Relaxed structures from a DFT study of interstitial H in amorphous Ga-Zn oxide (Ga:Zn = 5:1)

They can include metastable forms and reference structures, such as a clean host or a free molecule. Learned potentials proposed many of the starting structures, and made any amorphous part.

A periodic cell (Ga60HO102Zn12, charge +1), relaxed in r2SCAN:
175
Lattice="12.8622 0 0 0 12.8622 0 0 0 12.8622" pbc="T T T"
Ga 4.411 1.605 0.045
Ga 5 7.693 0.006
O 9.611 8.347 0.04
O 12.263 6.573 0.113
O 2.671 2.203 0.154
O 10.579 1.144 0.279
O 6.692 8.335 0.447
O 7.829 1.171 0.535
O 8.01 5.61 0.534
O 2.104 5.749 0.487
Ga 2.52 9.907 0.518
O 4.947 5.953 0.637
Ga 8.226 7.365 0.841
O 1.073 8.761 0.818
O 3.823 8.669 1.048
Ga 9.883 9.98 0.971
O 5.716 11.066 1.031
O 0.463 0.36 1.101
O 2.82 11.548 1.282
O 10.532 4.73 1.409
O 0.386 3.914 1.494
Ga 3.518 5.507 1.64
Ga 11.605 0.698 1.727
Ga 12.244 5.485 1.674
O 4.58 1.021 1.842
Ga 6.666 9.698 1.774
O 8.353 10.469 1.876
Ga 7.49 1.779 2.216
Zn 12.755 8.507 2.326
O 10.98 9.347 2.314
Zn 4.539 11.983 2.263
O 10.785 12.121 2.435
Ga 1.63 12.481 2.407
O 6.191 3.071 2.541
O 3.307 3.821 2.464
O 8.556 7.747 2.6
Ga 1.506 3.213 2.733
Ga 10.34 3.487 2.769
Ga 4.518 2.475 2.942
O 0.583 11.027 2.875
O 11.417 2.012 3.045
O 8.574 3.145 2.954
O 12.824 6.633 3.002
Zn 4.068 8.327 2.964
O 1.781 1.482 3.232
O 6.065 5.908 3.202
O 5.955 8.754 3.196
Zn 8.988 11.854 3.151
O 7.628 0.329 3.339
O 3.421 6.407 3.31
Ga 7.206 4.367 3.586
Ga 11.706 10.919 3.608
Ga 7.157 7.352 3.843
Ga 9.643 8.78 3.803
O 5.318 11.666 4.073
O 2.579 12.078 4.084
O 3.192 9.506 4.199
O 1.133 4.252 4.271
O 10.841 4.433 4.281
O 12.767 9.225 4.289
Ga 1.525 10.266 4.379
O 9.992 10.554 4.363
O 8.185 5.695 4.472
Ga 2.067 5.835 4.51
Ga 4.904 5.581 4.63
O 4.232 1.936 4.73
O 10.635 7.465 4.7
Ga 2.721 0.891 4.768
Ga 6.708 12.576 4.817
Zn 11.299 1.276 4.904
O 5.939 4.052 5
Ga 12.482 7.48 4.983
O 8.132 8.506 4.984
O 12.141 12.346 4.994
Ga 9.864 5.839 5.057
Ga 4.398 10.513 5.169
Ga 12.397 4.217 5.254
O 1.483 7.332 5.293
O 9.635 0.671 5.643
O 3.419 5.26 5.703
O 5.778 6.873 5.789
O 7.753 11.405 5.778
Ga 5.524 2.63 6.043
Zn 9.833 11.646 6.049
O 6.548 1.063 6.104
O 12.365 2.608 6.108
O 12.373 5.809 6.086
Ga 7.339 9.656 6.147
O 5.521 9.412 6.178
O 1.73 0.928 6.305
H 6.371 6.291 6.291
O 1.278 10.658 6.252
Ga 0.51 12.368 6.332
Ga 8.344 1.341 6.744
O 3.864 11.452 6.7
O 8.049 3.128 6.786
O 9.944 5.614 6.906
O 3.066 8.64 7.035
O 12.489 8.079 7.064
Ga 0.949 2.345 7.232
Ga 1.486 7.672 7.16
Ga 4.772 7.941 7.178
O 10.63 10.327 7.174
O 4.789 3.352 7.575
Ga 3.452 4.941 7.552
Ga 11.415 6.617 7.642
Ga 9.088 4.22 7.719
Zn 12.459 10.098 7.674
Ga 2.565 10.33 7.689
O 2.099 3.651 7.896
O 7.846 9.113 7.852
O 12.802 12.159 8.028
O 4.732 6.226 8.172
O 2.028 6.271 8.207
Ga 4.951 11.762 8.185
O 8.824 0.516 8.347
Ga 9.596 9.424 8.322
O 4.55 0.556 8.742
O 10.111 7.68 8.742
O 1.169 9.447 8.73
O 6.591 11.239 8.732
O 10.197 3.263 8.861
O 5.106 8.641 8.908
O 0.684 1.804 8.97
O 8.149 5.273 8.968
Ga 4.899 2.304 9.115
O 12.174 5.779 9.118
O 3.548 10.902 9.217
Ga 9.841 1.556 9.449
Ga 6.711 9.482 9.429
Ga 0.125 0.043 9.716
Ga 1.868 3.023 9.735
Ga 1.053 6.061 9.743
Ga 8.778 6.865 9.74
Zn 8.068 12.104 9.675
O 6.588 2.526 9.838
O 9.429 10.508 9.829
Ga 5.39 6.884 9.866
Ga 7.08 4.28 10.072
Zn 11.117 4.561 10.054
O 7.235 7.763 10.142
Zn 3.432 0.17 10.329
O 11.345 0.866 10.31
O 3.485 2.407 10.279
Ga 3.97 9.512 10.475
O 12.559 11.152 10.486
Ga 0.739 9.486 10.565
O 1.453 4.546 10.678
O 5.804 5.339 10.769
O 1.62 0.061 10.926
O 1.156 7.517 10.886
O 8.854 1.269 11.007
O 5.628 10.132 11.036
Ga 10.881 10.592 10.956
O 9.878 6.193 11.177
O 4.3 7.727 11.165
O 11.754 8.925 11.173
O 2.396 9.883 11.5
O 8.045 3.831 11.627
O 7.649 11.978 11.606
Ga 7.301 2.1 11.743
O 10.798 3.752 11.706
O 4.734 0.11 11.836
Ga 11.425 2.051 11.791
O 0.334 2.385 11.849
Ga 10.984 7.489 11.977
Ga 5.95 11.582 12.139
Ga 9.082 0.032 12.476
Ga 1.375 1.013 12.471
O 5.749 2.803 12.545
O 10.2 11.287 12.55
Zn 1.438 3.928 12.593
Ga 9.445 4.736 12.555
Zn 6.24 4.739 12.732
Ga 1.19 7.193 12.7

A periodic cell (Ga60HO102Zn12, charge +1), relaxed in HSE06:
175
Lattice="12.8622 0 0 0 12.8622 0 0 0 12.8622" pbc="T T T"
Ga 4.41 1.606 0.048
Ga 5.004 7.691 0.015
O 9.621 8.352 0.043
O 2.672 2.201 0.131
O 12.26 6.579 0.111
O 10.591 1.127 0.276
O 6.698 8.334 0.442
O 7.846 1.185 0.547
O 8.025 5.625 0.524
O 2.117 5.755 0.474
Ga 2.525 9.897 0.522
O 4.952 5.956 0.646
Ga 8.235 7.374 0.834
O 1.085 8.749 0.817
Ga 9.88 9.983 0.972
O 5.732 11.069 1.022
O 0.469 0.356 1.113
O 3.833 8.671 1.053
O 2.82 11.527 1.303
O 10.537 4.714 1.4
O 0.4 3.939 1.504
Ga 3.518 5.509 1.638
Ga 11.608 0.694 1.728
Ga 12.233 5.49 1.667
O 4.566 1.026 1.842
Ga 6.669 9.694 1.764
O 8.352 10.461 1.877
Ga 7.502 1.776 2.23
Zn 12.749 8.525 2.313
O 10.975 9.359 2.314
Zn 4.551 11.983 2.255
O 10.791 12.123 2.442
Ga 1.63 12.47 2.413
O 3.311 3.82 2.455
O 6.198 3.053 2.57
O 8.566 7.75 2.592
Ga 1.513 3.223 2.732
Ga 10.34 3.489 2.769
Ga 4.517 2.474 2.942
O 0.58 11.022 2.885
O 11.402 2.007 3.04
O 8.577 3.147 2.959
O 12.782 6.649 2.99
Zn 4.069 8.33 2.974
Zn 8.992 11.843 3.147
O 1.78 1.494 3.226
O 6.075 5.901 3.225
O 5.964 8.743 3.178
O 7.632 0.321 3.343
O 3.431 6.4 3.307
Ga 7.214 4.358 3.604
Ga 11.706 10.923 3.614
Ga 7.174 7.35 3.825
Ga 9.647 8.78 3.804
O 5.305 11.675 4.088
O 2.558 12.089 4.093
O 3.189 9.517 4.205
O 1.139 4.263 4.266
O 10.848 4.438 4.273
O 12.775 9.216 4.285
Ga 1.521 10.266 4.387
O 9.999 10.548 4.364
O 8.199 5.695 4.463
Ga 2.102 5.819 4.514
O 4.221 1.941 4.726
Ga 4.934 5.577 4.657
O 10.631 7.468 4.704
Ga 2.706 0.904 4.76
Ga 6.71 12.57 4.818
Zn 11.299 1.27 4.909
Ga 12.484 7.456 4.933
O 5.952 4.045 5.015
O 8.125 8.505 4.971
O 12.149 12.344 5
Ga 9.871 5.839 5.058
Ga 12.402 4.224 5.244
Ga 4.391 10.518 5.181
O 1.481 7.304 5.275
O 9.638 0.664 5.661
O 3.44 5.252 5.706
O 5.778 6.864 5.824
O 7.745 11.388 5.768
Ga 5.515 2.617 6.035
O 6.556 1.067 6.091
O 12.374 2.622 6.101
O 12.361 5.816 6.068
Ga 7.328 9.643 6.14
Zn 9.823 11.633 6.05
O 5.511 9.397 6.171
O 1.721 0.934 6.297
H 6.373 6.295 6.331
O 1.277 10.656 6.255
Ga 0.517 12.365 6.338
Ga 8.345 1.344 6.744
O 3.856 11.428 6.72
O 8.069 3.127 6.782
O 9.95 5.613 6.905
O 3.048 8.62 7.045
Ga 1.479 7.638 7.13
O 12.503 8.07 7.068
Ga 0.945 2.344 7.231
Ga 4.759 7.935 7.186
O 10.628 10.333 7.195
O 4.792 3.334 7.572
Ga 3.457 4.933 7.555
Ga 11.418 6.625 7.634
Ga 9.092 4.223 7.715
Zn 12.463 10.091 7.662
Ga 2.554 10.307 7.701
O 7.846 9.118 7.843
O 2.108 3.644 7.881
O 12.812 12.168 8.031
O 4.716 6.22 8.187
O 2.017 6.255 8.197
Ga 4.932 11.746 8.206
Ga 9.59 9.423 8.326
O 8.806 0.534 8.359
O 10.102 7.68 8.732
O 1.157 9.47 8.747
O 6.579 11.222 8.724
O 4.559 0.543 8.76
O 10.197 3.261 8.85
O 5.102 8.628 8.908
O 0.688 1.817 8.969
O 8.155 5.265 8.972
Ga 4.911 2.293 9.11
O 12.171 5.787 9.111
O 3.544 10.878 9.222
Ga 6.703 9.47 9.415
Ga 9.836 1.563 9.451
Ga 0.118 0.05 9.715
Ga 1.88 3.032 9.714
Ga 1.048 6.064 9.736
Ga 8.779 6.861 9.733
Zn 8.057 12.092 9.655
O 6.585 2.532 9.848
O 9.428 10.504 9.832
Ga 5.388 6.883 9.869
Zn 11.123 4.55 10.035
Ga 7.081 4.28 10.074
O 7.235 7.758 10.122
Zn 3.423 0.201 10.345
O 11.347 0.888 10.3
O 3.49 2.413 10.257
Ga 3.973 9.512 10.488
O 12.549 11.165 10.503
Ga 0.736 9.503 10.571
O 1.444 4.541 10.661
O 5.809 5.342 10.765
O 1.606 0.082 10.927
O 1.149 7.514 10.884
O 8.877 1.306 11.025
O 5.633 10.136 11.03
Ga 10.876 10.596 10.96
O 9.878 6.209 11.174
O 4.315 7.735 11.173
O 11.755 8.935 11.178
O 2.396 9.876 11.508
O 8.033 3.845 11.636
O 7.628 12.038 11.587
O 10.782 3.755 11.691
Ga 7.311 2.109 11.756
Ga 11.407 2.056 11.791
O 4.718 0.105 11.851
O 0.308 2.39 11.886
Ga 10.987 7.497 11.972
Ga 5.948 11.588 12.13
Ga 9.08 0.046 12.47
Ga 1.359 1.022 12.476
Ga 9.447 4.745 12.544
O 10.171 11.285 12.544
O 5.753 2.795 12.553
Zn 1.44 3.929 12.586
Zn 6.242 4.744 12.724
Ga 1.188 7.188 12.693

A periodic cell (Ga60HO102Zn12, charge +1), relaxed in r2SCAN:
175
Lattice="12.8622 0 0 0 12.8622 0 0 0 12.8622" pbc="T T T"
Ga 4.387 1.599 0.05
O 2.643 2.181 0.147
O 12.259 6.564 0.116
O 9.589 8.319 0.115
O 10.552 1.13 0.296
O 2.122 5.702 0.382
O 7.788 1.154 0.519
O 6.691 8.332 0.477
Ga 2.541 9.888 0.509
O 8.007 5.607 0.611
O 4.961 5.959 0.636
O 1.101 8.725 0.801
Ga 8.199 7.358 0.938
O 3.878 8.709 1.04
Ga 9.862 9.995 0.963
O 5.735 11.079 1.017
O 0.452 0.314 1.1
O 2.814 11.533 1.285
O 10.518 4.702 1.393
O 0.377 3.916 1.497
Ga 3.502 5.514 1.608
Ga 11.597 0.653 1.718
Ga 12.216 5.466 1.662
O 4.572 1.033 1.849
Ga 6.652 9.7 1.788
O 8.34 10.487 1.87
Ga 7.47 1.785 2.195
Zn 4.539 11.99 2.23
Zn 12.777 8.488 2.29
O 10.98 9.314 2.28
O 3.298 3.823 2.44
O 10.775 12.077 2.434
Ga 1.629 12.461 2.414
O 6.181 3.084 2.527
Ga 1.514 3.211 2.719
Ga 10.338 3.44 2.734
O 8.417 7.831 2.718
Ga 4.509 2.497 2.942
O 8.568 3.142 2.921
O 0.575 11.006 2.889
O 11.412 1.969 3.031
O 12.684 6.637 2.999
Zn 4.055 8.293 2.986
O 3.196 6.527 3.111
O 1.773 1.475 3.225
Zn 8.976 11.839 3.167
O 7.64 0.346 3.327
O 5.952 5.857 3.303
O 5.935 8.822 3.251
Ga 7.204 4.378 3.549
Ga 11.702 10.891 3.607
Ga 9.716 8.737 3.714
Ga 6.965 7.364 3.979
O 5.294 11.715 4.058
O 2.567 12.071 4.096
O 10.851 4.377 4.25
O 3.184 9.51 4.206
O 1.167 4.258 4.26
O 12.757 9.166 4.264
O 9.982 10.484 4.346
O 8.191 5.727 4.414
Ga 1.504 10.214 4.379
Ga 2.194 5.809 4.467
O 4.235 1.937 4.731
O 10.576 7.453 4.744
Ga 2.719 0.891 4.761
Ga 6.698 12.604 4.784
Zn 11.307 1.273 4.899
Ga 12.475 7.399 4.918
Ga 5.156 5.527 4.99
Ga 9.874 5.759 5.027
O 12.087 12.295 5.02
O 6.101 3.953 5.076
Ga 12.43 4.2 5.211
O 8.112 8.512 5.204
Ga 4.336 10.591 5.153
O 1.472 7.237 5.283
O 9.653 0.659 5.645
O 3.486 5.185 5.682
O 5.746 7.099 5.659
O 7.816 11.449 5.695
H 8.466 7.912 5.878
O 12.29 5.784 6.044
Zn 9.93 11.642 6.021
O 6.547 1.005 6.142
Ga 5.532 2.564 6.073
O 12.362 2.599 6.079
O 1.241 10.614 6.24
O 1.703 0.909 6.284
O 5.485 9.601 6.256
Ga 7.264 9.855 6.317
Ga 0.505 12.335 6.328
O 3.769 11.513 6.695
Ga 8.356 1.294 6.756
O 8.062 3.069 6.847
O 9.883 5.624 6.891
O 3.07 8.613 7.022
Ga 1.497 7.631 7.122
Ga 4.816 7.923 7.075
O 12.5 8.04 7.06
Ga 0.925 2.318 7.22
O 10.636 10.292 7.162
O 4.771 3.3 7.579
Ga 3.428 4.915 7.555
Ga 11.396 6.599 7.619
Zn 12.468 10.047 7.647
Ga 9.093 4.199 7.729
Ga 2.553 10.291 7.676
O 2.082 3.62 7.871
O 7.883 9.088 7.867
O 12.787 12.137 8.022
O 4.708 6.186 8.122
O 2.003 6.231 8.187
Ga 4.924 11.729 8.155
O 8.834 0.467 8.359
Ga 9.63 9.416 8.355
O 6.595 11.179 8.625
O 10.112 7.662 8.745
O 1.163 9.444 8.733
O 4.597 0.51 8.797
O 10.229 3.229 8.842
O 5.127 8.586 8.855
O 0.66 1.786 8.96
O 8.191 5.241 9.009
Ga 4.898 2.277 9.127
O 12.145 5.749 9.09
O 3.555 10.854 9.195
Ga 9.838 1.536 9.448
Ga 6.699 9.441 9.432
Zn 8.036 12.062 9.634
Ga 0.113 0.025 9.707
Ga 1.854 3.004 9.709
Ga 1.02 6.042 9.718
O 6.586 2.516 9.849
Ga 5.358 6.856 9.806
Ga 8.782 6.851 9.761
O 9.434 10.504 9.839
Ga 7.062 4.278 10.069
Zn 11.12 4.53 10.053
O 7.238 7.743 10.15
Zn 3.422 0.157 10.338
O 11.331 0.831 10.322
O 3.465 2.387 10.265
Ga 3.967 9.488 10.458
O 12.562 11.138 10.495
O 1.395 4.513 10.645
Ga 0.736 9.473 10.564
O 5.769 5.329 10.739
O 1.608 0.054 10.916
O 1.127 7.503 10.859
O 8.869 1.322 11.025
O 5.633 10.136 10.996
Ga 10.885 10.597 10.966
O 4.308 7.722 11.143
O 9.865 6.197 11.211
O 11.731 8.924 11.212
O 2.399 9.868 11.491
O 7.626 12.01 11.552
Ga 7.279 2.106 11.74
O 10.751 3.735 11.697
O 7.986 3.862 11.668
Ga 11.383 2.036 11.795
O 4.706 0.093 11.854
O 0.291 2.362 11.875
Ga 10.96 7.49 12.017
Ga 5.943 11.581 12.122
Ga 9.057 0.042 12.455
Ga 1.348 0.991 12.468
O 5.716 2.797 12.536
O 10.171 11.293 12.542
Zn 1.419 3.905 12.572
Ga 9.42 4.744 12.565
Zn 6.226 4.734 12.727
Ga 1.19 7.158 12.67
Ga 5.005 7.691 12.853

A periodic cell (Ga60HO102Zn12, charge +1), relaxed in HSE06:
175
Lattice="12.8622 0 0 0 12.8622 0 0 0 12.8622" pbc="T T T"
Ga 4.388 1.599 0.054
O 2.645 2.178 0.121
O 12.254 6.571 0.115
O 9.596 8.32 0.123
O 10.562 1.111 0.29
O 2.128 5.707 0.362
O 7.806 1.171 0.531
O 6.695 8.327 0.477
Ga 2.542 9.88 0.513
O 8.021 5.617 0.599
O 4.96 5.962 0.639
O 1.111 8.713 0.804
Ga 8.206 7.36 0.939
O 3.886 8.712 1.039
Ga 9.857 9.993 0.964
O 5.749 11.079 1.014
O 0.458 0.311 1.111
O 2.812 11.514 1.303
O 10.525 4.686 1.381
O 0.392 3.938 1.506
Ga 3.494 5.516 1.597
Ga 11.599 0.651 1.718
Ga 12.209 5.468 1.654
O 4.555 1.037 1.849
Ga 6.652 9.692 1.783
O 8.341 10.468 1.88
Ga 7.483 1.783 2.209
Zn 4.549 11.991 2.225
Zn 12.771 8.494 2.283
O 10.977 9.323 2.279
O 3.3 3.824 2.429
O 10.782 12.08 2.44
Ga 1.631 12.452 2.42
O 6.188 3.062 2.565
Ga 1.519 3.222 2.721
Ga 10.337 3.444 2.734
O 8.426 7.822 2.719
Ga 4.505 2.498 2.939
O 8.57 3.147 2.926
O 0.575 11.006 2.905
O 11.396 1.966 3.025
O 12.66 6.643 2.988
Zn 4.051 8.298 2.99
O 3.189 6.527 3.095
O 1.772 1.487 3.22
O 5.941 8.806 3.239
Zn 8.981 11.829 3.161
O 7.645 0.338 3.329
O 5.961 5.845 3.331
Ga 7.209 4.368 3.574
Ga 11.703 10.897 3.612
Ga 9.723 8.736 3.708
Ga 6.974 7.357 3.974
O 5.286 11.723 4.072
O 2.556 12.085 4.102
O 10.857 4.385 4.242
O 3.182 9.524 4.21
O 1.173 4.267 4.258
O 12.764 9.158 4.26
O 9.991 10.477 4.347
O 8.2 5.724 4.419
Ga 1.499 10.211 4.386
Ga 2.219 5.801 4.462
O 4.224 1.947 4.726
O 10.575 7.455 4.74
Ga 2.707 0.906 4.753
Ga 6.704 12.597 4.784
Zn 11.306 1.269 4.902
Ga 12.476 7.387 4.891
Ga 5.188 5.524 5.023
Ga 9.882 5.762 5.029
O 12.097 12.296 5.026
O 6.12 3.95 5.104
Ga 12.434 4.209 5.202
O 8.108 8.508 5.199
Ga 4.328 10.602 5.165
O 1.468 7.213 5.272
O 9.657 0.652 5.661
O 3.505 5.188 5.681
O 5.756 7.1 5.678
O 7.808 11.435 5.692
H 8.463 7.912 5.869
O 12.278 5.791 6.03
Zn 9.924 11.629 6.022
O 6.555 1.01 6.127
Ga 5.522 2.552 6.064
O 12.371 2.613 6.07
O 1.242 10.614 6.241
O 1.695 0.917 6.276
O 5.476 9.597 6.25
Ga 7.253 9.843 6.307
Ga 0.514 12.334 6.331
O 3.762 11.495 6.716
Ga 8.358 1.295 6.757
O 8.082 3.066 6.848
O 9.891 5.621 6.891
O 3.057 8.596 7.028
Ga 1.493 7.605 7.101
Ga 4.809 7.921 7.077
O 12.512 8.033 7.064
Ga 0.921 2.319 7.216
O 10.637 10.301 7.186
O 4.771 3.282 7.573
Ga 3.429 4.913 7.55
Ga 11.396 6.606 7.614
Zn 12.473 10.044 7.639
Ga 9.098 4.202 7.727
Ga 2.546 10.271 7.685
O 2.089 3.617 7.854
O 7.883 9.103 7.862
O 12.803 12.148 8.023
O 4.698 6.18 8.127
O 1.996 6.22 8.181
Ga 4.906 11.716 8.177
O 8.818 0.482 8.369
Ga 9.624 9.418 8.36
O 6.579 11.169 8.63
O 10.102 7.664 8.735
O 1.153 9.461 8.746
O 4.599 0.499 8.812
O 10.231 3.223 8.828
O 5.127 8.573 8.851
O 0.662 1.8 8.956
O 8.2 5.232 9.015
Ga 4.908 2.268 9.118
O 12.143 5.758 9.085
O 3.552 10.826 9.199
Ga 9.833 1.54 9.449
Ga 6.69 9.431 9.421
Zn 8.027 12.054 9.625
Ga 0.107 0.033 9.706
Ga 1.865 3.014 9.685
Ga 1.016 6.046 9.713
Ga 8.784 6.847 9.755
Ga 5.358 6.855 9.803
O 9.435 10.502 9.844
O 6.58 2.523 9.858
Zn 11.136 4.508 10.029
Ga 7.064 4.277 10.07
O 7.239 7.739 10.129
O 3.468 2.394 10.242
O 11.333 0.851 10.312
Zn 3.415 0.193 10.357
Ga 3.967 9.487 10.473
O 12.552 11.148 10.505
O 1.383 4.507 10.626
Ga 0.731 9.486 10.568
O 5.776 5.333 10.732
O 1.594 0.074 10.916
O 1.119 7.501 10.856
O 8.881 1.344 11.037
O 5.635 10.137 10.995
Ga 10.881 10.6 10.972
O 4.323 7.728 11.145
O 9.862 6.214 11.211
O 11.731 8.933 11.219
O 2.395 9.86 11.499
O 7.609 12.053 11.545
O 10.737 3.737 11.679
O 7.978 3.871 11.671
Ga 11.367 2.04 11.796
Ga 7.286 2.115 11.752
O 4.696 0.087 11.868
O 0.267 2.366 11.913
Ga 10.959 7.497 12.015
Ga 5.941 11.583 12.118
Ga 9.054 0.053 12.452
Ga 1.332 0.999 12.474
O 5.721 2.789 12.547
O 10.146 11.288 12.54
Zn 1.421 3.904 12.564
Ga 9.422 4.753 12.551
Zn 6.226 4.74 12.717
Ga 1.183 7.156 12.663
Ga 5.009 7.69 12.858

A periodic cell (Ga60HO102Zn12, charge +1), relaxed in r2SCAN:
175
Lattice="12.8622 0 0 0 12.8622 0 0 0 12.8622" pbc="T T T"
O 2.645 2.178 0.135
O 12.249 6.551 0.063
O 9.582 8.297 0.095
O 10.541 1.139 0.284
O 2.12 5.704 0.337
O 7.791 1.163 0.545
O 6.685 8.329 0.456
Ga 2.525 9.883 0.493
O 7.974 5.586 0.552
O 4.969 5.968 0.662
O 1.072 8.729 0.767
Ga 8.184 7.333 0.924
O 3.848 8.699 1.029
Ga 9.838 9.953 0.975
O 5.706 11.064 1.048
O 0.428 0.327 1.065
O 2.792 11.538 1.247
O 10.49 4.721 1.379
O 0.35 3.929 1.464
Ga 3.478 5.522 1.582
Ga 12.191 5.482 1.623
Ga 11.585 0.686 1.716
O 4.564 1.007 1.802
Ga 6.628 9.671 1.797
O 8.319 10.452 1.889
Ga 7.451 1.765 2.227
Zn 12.74 8.517 2.257
O 10.959 9.347 2.308
Zn 4.498 11.969 2.256
O 3.259 3.825 2.402
O 10.767 12.121 2.438
Ga 1.595 12.454 2.366
O 6.15 3.026 2.665
Ga 1.467 3.234 2.702
Ga 10.323 3.483 2.746
O 8.438 7.733 2.685
Ga 4.434 2.473 2.865
O 8.552 3.149 2.905
O 12.689 6.649 2.943
O 0.555 11.005 2.866
O 11.405 2.011 3.024
Zn 4.023 8.274 2.98
O 3.157 6.527 3.072
Zn 8.975 11.832 3.142
O 1.725 1.491 3.181
O 5.893 8.762 3.221
O 7.645 0.332 3.358
O 5.936 5.796 3.416
Ga 7.205 4.369 3.556
Ga 11.678 10.877 3.57
Ga 9.584 8.756 3.827
Ga 7.003 7.386 4.033
O 2.556 12.087 4.03
O 5.287 11.705 4.077
O 12.797 9.155 4.249
O 3.188 9.524 4.203
O 1.171 4.259 4.261
O 10.837 4.429 4.253
Ga 1.507 10.236 4.366
O 9.98 10.536 4.352
O 8.18 5.673 4.477
Ga 2.27 5.767 4.473
Ga 2.62 0.892 4.723
O 4.132 1.962 4.681
O 10.627 7.478 4.711
Ga 12.515 7.371 4.823
Ga 6.708 12.554 4.805
Zn 11.311 1.284 4.881
Ga 9.865 5.848 5.031
O 8.11 8.564 5.034
O 12.09 12.32 4.997
Ga 5.284 5.488 5.149
Ga 12.419 4.234 5.206
Ga 4.371 10.544 5.176
O 6.282 3.894 5.307
O 1.516 7.203 5.254
O 9.661 0.68 5.66
O 3.558 5.112 5.684
O 5.775 7.107 5.736
O 7.792 11.472 5.818
Ga 5.314 2.493 6.031
O 12.331 5.823 6.034
Zn 9.922 11.641 6.015
O 6.528 1.062 6.105
O 12.34 2.63 6.074
H 7.538 3.549 6.188
Ga 7.351 9.72 6.204
O 1.245 10.641 6.23
O 1.67 0.916 6.278
O 5.528 9.612 6.296
Ga 0.467 12.338 6.334
Ga 8.314 1.215 6.731
O 3.777 11.502 6.687
O 8.257 3.124 6.755
O 9.943 5.656 6.895
O 3.07 8.632 7.028
Ga 1.516 7.622 7.072
Ga 4.825 7.955 7.104
O 12.549 8.071 7.092
Ga 0.897 2.332 7.217
O 10.637 10.305 7.168
O 4.74 3.282 7.581
Ga 3.414 4.92 7.575
Ga 11.425 6.66 7.608
Zn 12.464 10.048 7.654
Ga 2.546 10.316 7.68
Ga 9.214 4.283 7.796
O 2.069 3.618 7.87
O 7.857 9.143 7.893
O 12.748 12.151 8.024
O 4.71 6.178 8.143
Ga 4.94 11.729 8.138
O 2.015 6.235 8.164
Ga 9.606 9.441 8.347
O 8.759 0.548 8.376
O 4.537 0.525 8.726
O 10.112 7.689 8.751
O 1.167 9.519 8.752
O 6.568 11.238 8.753
O 10.24 3.234 8.872
O 5.1 8.602 8.883
O 0.638 1.791 8.954
O 8.159 5.247 8.978
Ga 4.871 2.263 9.14
O 12.154 5.762 9.068
O 3.564 10.882 9.208
Ga 6.687 9.462 9.431
Ga 9.823 1.544 9.475
Ga 0.1 0.028 9.704
Ga 1.843 2.994 9.71
Ga 1.03 6.058 9.696
Ga 8.768 6.87 9.735
Zn 8.036 12.088 9.701
O 6.572 2.513 9.827
Ga 5.357 6.857 9.822
O 9.441 10.549 9.835
Ga 7.056 4.268 10.067
Zn 11.184 4.563 10.094
O 7.217 7.737 10.137
Zn 3.422 0.054 10.295
O 11.317 0.842 10.322
O 3.457 2.402 10.286
Ga 3.959 9.476 10.454
O 12.55 11.166 10.531
O 1.367 4.519 10.621
Ga 0.727 9.501 10.566
O 5.773 5.32 10.748
O 1.127 7.518 10.832
O 1.612 0.06 10.891
O 8.821 1.25 11.017
O 5.614 10.093 11.043
Ga 10.874 10.608 10.982
O 4.283 7.697 11.147
O 9.86 6.185 11.174
O 11.724 8.932 11.191
O 2.394 9.877 11.479
O 8.018 3.823 11.621
O 7.625 11.956 11.628
O 10.761 3.73 11.696
O 4.721 0.081 11.806
Ga 11.4 2.034 11.799
Ga 7.278 2.094 11.754
O 0.306 2.365 11.845
Ga 10.949 7.492 11.982
Ga 5.926 11.547 12.149
Ga 1.357 0.989 12.445
Ga 9.047 0.016 12.495
Ga 9.411 4.737 12.544
O 5.725 2.795 12.555
Zn 1.418 3.912 12.551
Ga 1.18 7.162 12.642
O 10.167 11.276 12.574
Zn 6.206 4.746 12.706
Ga 4.379 1.582 12.857
Ga 4.996 7.698 12.851
